Relaxed surfaces of MgSiAs2 (P41212)

Miller indices refer to the conventional cell with roughly a = 6.9 Å, c = 8.2 Å. A slab's termination, or an adsorbate's site, needn't be the most stable one. Unless it was free, the lattice is the bulk crystal's, which may come from another functional.

A (100) slab (16 As, 8 Mg and 8 Si atoms), relaxed in r2SCAN with the first 16 atoms held:
32
Lattice="6.7943 0 0 0 8.4427 0 0 0 25.6137" pbc="T T F"
Si 1.226 0 10.636
As 5.399 4.062 10.557
Mg 1.22 4.221 10.63
As 5.647 0.16 10.805
As 2.25 1.951 11.411
Si 4.623 2.111 11.581
Mg 4.617 6.332 11.587
As 2.002 6.492 11.659
Mg 2.177 2.111 14.027
As 4.793 2.27 13.954
Si 2.171 6.332 14.033
As 4.545 6.173 14.202
As 1.148 4.381 14.809
Mg 5.574 0 14.984
Si 5.568 4.221 14.978
As 1.395 8.283 15.057
As 4.957 2.266 6.866
As 4.614 6.134 7.539
As 1.156 4.222 7.853
Mg 2.703 2.089 8.032
Si 2.435 6.1 8.05
Mg 5.595 0.107 8.163
Si 5.527 4.032 8.185
As 1.453 8.193 8.277
As 5.342 3.971 17.337
Si 1.267 8.253 17.428
Mg 1.199 4.329 17.45
Si 4.359 1.879 17.564
Mg 4.091 6.31 17.582
As 5.638 0.001 17.761
As 2.18 1.913 18.075
As 1.837 6.487 18.748

A (001) slab (16 As, 8 Mg and 8 Si atoms), relaxed in r2SCAN:
32
Lattice="6.7943 0 0 0 6.7943 0 0 0 29.4138" pbc="T T F"
As 4.984 4.509 6.911
As 2.195 2.001 7.413
Mg 2.458 4.623 7.535
Si 4.406 2.575 7.867
As 5.621 1.227 9.274
Mg 5.577 5.379 9.313
Si 1.222 1.306 9.431
As 1.388 5.708 9.613
As 1.968 2.283 11.411
Si 2.215 4.645 11.541
Mg 4.583 2.085 11.557
As 4.6 4.721 11.671
As 1.193 5.433 13.485
Si 5.605 5.508 13.63
Mg 1.166 1.251 13.667
As 5.352 1.077 13.832
As 4.839 4.474 15.582
Mg 2.231 4.648 15.747
Si 4.586 2.111 15.784
As 2.204 2.036 15.928
As 5.592 1.324 17.743
Si 1.182 1.248 17.872
Mg 5.608 5.482 17.857
As 1.429 5.68 18.003
As 2.009 2.311 19.801
Si 2.175 4.703 19.983
Mg 4.615 1.982 20.101
As 4.57 4.624 20.14
Si 5.786 5.972 21.547
Mg 0.939 1.226 21.879
As 1.202 5.398 22.001
As 5.207 1.112 22.502

A (201) slab (32 As, 16 Mg and 16 Si atoms), relaxed in r2SCAN with the first 24 atoms held:
64
Lattice="6.7943 0 0 0 18.2011 0 0 0 26.236" pbc="T T F"
Mg 2.177 0.234 11.094
As 4.793 0.41 11.086
As 1.395 15.945 11.202
Mg 5.574 16.12 11.194
As 2.25 8.895 11.76
As 5.399 11.172 11.755
Mg 1.22 11.293 11.882
Si 4.623 8.98 11.976
As 1.148 2.049 12.667
Si 2.171 4.148 12.675
Si 5.568 1.838 12.764
As 4.545 3.937 12.773
Si 1.226 15.207 13.463
Mg 4.617 12.894 13.557
As 2.002 13.015 13.684
As 5.647 15.292 13.68
Mg 2.177 8.067 14.246
As 4.793 8.242 14.238
Mg 5.574 5.752 14.345
As 1.395 5.576 14.353
As 5.399 0.804 14.907
As 2.25 16.728 14.911
Mg 1.22 0.924 15.034
Si 4.623 16.812 15.128
As 1.835 15.5 7.408
As 5.735 17.939 7.474
As 4.732 10.969 7.679
Mg 4.42 15.742 7.731
As 1.555 7.848 7.994
Si 1.118 17.594 8.042
As 5.27 3.496 8.288
Mg 5.974 8.83 8.302
As 2.333 1.261 8.511
Mg 2.482 10.179 8.67
Si 4.748 1.368 8.891
Mg 0.842 3.326 9.17
Si 5.499 12.064 9.521
As 1.109 12.331 9.463
Si 2.137 14.423 9.537
As 4.499 14.204 9.799
Si 1.198 7.433 10.227
Mg 4.588 4.979 10.287
As 5.605 7.434 10.52
As 1.972 5.215 10.578
As 1.165 9.995 15.725
Si 5.582 9.757 15.884
Si 2.159 12.168 15.918
As 4.545 11.838 15.966
Si 1.292 4.954 16.622
Mg 4.631 2.534 16.674
As 2.014 2.696 16.731
Mg 6.05 13.792 16.77
As 5.736 4.868 17.023
Mg 2.165 15.717 17.348
As 4.823 16.075 17.397
Si 4.528 6.727 17.501
Mg 1.05 8.51 17.801
As 1.501 13.269 17.816
As 5.254 8.801 18.088
As 2.372 6.301 18.201
Si 5.794 17.934 18.313
Si 2.413 1.239 18.479
As 1.168 17.634 19.086
As 4.624 1.484 19.189

A (101) slab (16 As, 8 Mg and 8 Si atoms), relaxed in r2SCAN with the first 12 atoms held:
32
Lattice="6.7943 0 0 0 10.8371 0 0 0 24.2044" pbc="T T F"
Si 2.171 8.612 10.432
As 4.545 8.381 10.464
As 2.25 2.583 10.937
Si 4.623 2.601 11.169
As 5.399 4.763 11.595
Mg 1.22 4.841 11.751
As 1.395 9.49 12.453
Mg 5.574 9.66 12.497
Mg 2.177 1.067 13.075
As 4.793 1.237 13.118
Mg 4.617 5.886 13.82
As 2.002 5.964 13.977
As 1.632 2.713 7.062
Mg 6.086 3.626 7.61
As 4.81 5.84 7.644
Mg 2.561 4.771 8.338
As 1.761 10.112 8.614
Mg 4.323 10.347 8.782
Si 1.278 1.554 9.023
As 5.653 1.651 9.314
Si 5.542 6.333 9.733
As 1.163 6.58 9.824
Si 1.333 8.186 14.417
As 5.777 7.998 14.845
Si 5.521 2.158 15.15
As 1.15 2.341 15.2
Si 2.463 4.203 15.376
Si 4.538 9.635 15.766
As 4.674 4.216 15.901
As 2.424 8.92 16.369
Mg 1.033 0.214 16.625
As 5.267 0.614 16.966
